Relaxed point defects in RuPd (P4/nmm)

Each is one defect in a periodic cell, named by the atoms that it adds and removes. Nearby atoms may have rearranged, and its site needn't be the most stable one. Unless it was free, the lattice is the bulk crystal's, which may come from another functional.

One Ru vacancy (Pd24Ru23), relaxed in r2SCAN:
47
Lattice="-5.4192 0 7.755 -8.1288 5.4192 0 -16.2576 0 0" pbc="T T T"
Ru -12.885 0.677 0.837
Ru -7.447 0.677 0.848
Ru -2.017 0.677 0.849
Ru -21.002 3.395 0.832
Ru -18.281 3.382 0.837
Ru -15.579 3.389 0.85
Ru -12.873 3.379 0.832
Ru -10.153 3.392 0.837
Ru -7.45 3.385 0.85
Ru -10.179 0.677 0.862
Ru -4.723 0.677 0.853
Pd -19.633 2.033 2.845
Pd -16.912 2.018 2.81
Pd -14.244 2.015 2.798
Pd -11.527 2.034 2.846
Pd -6.094 2.04 2.846
Pd -19.655 4.74 2.846
Pd -14.222 4.734 2.846
Pd -11.504 4.741 2.845
Pd -25.041 4.756 2.81
Pd -22.372 4.759 2.798
Pd -8.809 2.043 2.857
Pd -16.938 4.731 2.857
Pd -18.282 0.677 4.903
Pd -15.578 0.677 4.878
Pd -12.876 0.677 4.89
Pd -10.161 0.677 4.899
Pd -7.448 0.677 4.91
Pd -4.739 0.677 4.899
Pd -23.694 3.378 4.922
Pd -21.001 3.39 4.906
Pd -18.297 3.371 4.923
Pd -15.565 3.396 4.922
Pd -12.873 3.384 4.906
Pd -10.168 3.403 4.923
Ru -22.298 1.983 6.944
Ru -19.697 1.988 6.931
Ru -16.927 2.028 6.895
Ru -14.231 2.016 6.9
Ru -11.507 2.024 6.896
Ru -8.803 2.03 6.899
Ru -25.056 4.746 6.895
Ru -16.932 4.744 6.899
Ru -27.826 4.786 6.931
Ru -22.36 4.758 6.9
Ru -19.636 4.75 6.896
Ru -14.169 4.791 6.944

One Pd vacancy (Pd23Ru24), relaxed in r2SCAN:
47
Lattice="-5.4192 0 7.755 -8.1288 5.4192 0 -16.2576 0 0" pbc="T T T"
Ru -12.872 0.677 0.847
Ru -10.163 0.677 0.842
Ru -2.034 0.677 0.842
Ru -15.588 3.39 0.847
Ru -7.459 3.384 0.847
Ru -15.589 0.677 0.857
Ru -7.452 0.677 0.86
Ru -4.734 0.677 0.852
Ru -20.997 3.388 0.85
Ru -18.289 3.384 0.855
Ru -12.868 3.386 0.85
Ru -10.161 3.39 0.855
Pd -19.634 2.028 2.859
Pd -16.924 2.018 2.86
Pd -14.243 2.021 2.854
Pd -11.529 2.031 2.858
Pd -8.807 2.041 2.861
Pd -6.094 2.04 2.856
Pd -19.657 4.743 2.858
Pd -16.936 4.733 2.861
Pd -14.223 4.734 2.856
Pd -11.506 4.746 2.859
Pd -25.053 4.756 2.86
Pd -22.372 4.753 2.854
Pd -18.193 0.677 4.913
Pd -12.971 0.677 4.909
Pd -10.18 0.677 4.902
Pd -7.453 0.677 4.903
Pd -4.726 0.677 4.905
Pd -15.581 3.295 4.91
Pd -21.007 3.397 4.903
Pd -18.285 3.379 4.904
Pd -12.878 3.377 4.903
Pd -10.156 3.395 4.904
Pd -23.71 3.479 4.91
Ru -22.36 2.04 6.892
Ru -19.642 2.028 6.898
Ru -16.94 2.041 6.912
Ru -14.219 2.039 6.911
Ru -11.524 2.026 6.901
Ru -8.805 2.04 6.897
Ru -27.771 4.746 6.898
Ru -25.069 4.733 6.912
Ru -22.347 4.735 6.911
Ru -19.653 4.748 6.901
Ru -16.934 4.734 6.897
Ru -14.231 4.734 6.892
